Relaxed surfaces of DyIrAl (Pnma)

Miller indices refer to the conventional cell with roughly a = 6.8 Å, b = 4.3 Å, c = 7.9 Å. A slab's termination, or an adsorbate's site, needn't be the most stable one. Unless it was free, the lattice is the bulk crystal's, which may come from another functional.

A (101) slab with CO added as an adsorbate (Al16CDy16Ir16O), relaxed in RPBE with the first 24 atoms held:
50
Lattice="8.5039 0 0 0 10.5953 0 0 0 24.2935" pbc="T T F"
Dy 3.189 10.116 6.455
Dy 7.441 10.116 6.455
Ir 1.063 8.003 6.627
Ir 5.315 8.003 6.627
Dy 1.063 5.186 6.777
Dy 5.315 5.186 6.777
Al 3.189 2.679 7.27
Al 7.441 2.679 7.27
Ir 1.063 1.231 7.657
Ir 5.315 1.231 7.657
Al 3.189 7.33 7.819
Al 7.441 7.33 7.819
Ir 3.189 4.806 8.713
Ir 7.441 4.806 8.713
Al 1.063 9.374 8.696
Al 5.315 9.374 8.696
Al 1.063 3.278 9.304
Al 5.315 3.278 9.304
Dy 3.189 0.938 9.779
Dy 7.441 0.938 9.779
Dy 1.063 6.527 10.122
Dy 5.315 6.527 10.122
Ir 3.189 8.623 10.114
Ir 7.441 8.623 10.114
Ir 1.053 1.971 11.666
Ir 5.325 1.972 11.666
Dy 3.189 4.071 11.684
Dy 7.441 4.06 11.669
Dy 1.075 9.66 12
Dy 5.304 9.66 12
Al 3.189 7.321 12.497
Al 7.441 7.308 12.479
Al 3.189 1.232 13.102
Al 7.441 1.207 13.074
Ir 1.071 5.776 13.089
Ir 5.308 5.776 13.09
Al 1.084 3.256 13.968
Al 5.295 3.256 13.968
Ir 3.189 9.389 14.138
Ir 7.441 9.358 14.107
Al 1.071 7.918 14.498
Al 5.308 7.918 14.498
Dy 3.189 5.447 15.047
Dy 7.442 5.407 14.989
Ir 7.442 2.564 15.142
Dy 1.066 0.463 15.33
Dy 5.314 0.464 15.329
Ir 3.191 2.61 15.365
C 3.198 2.982 17.207
O 3.202 3.202 18.367
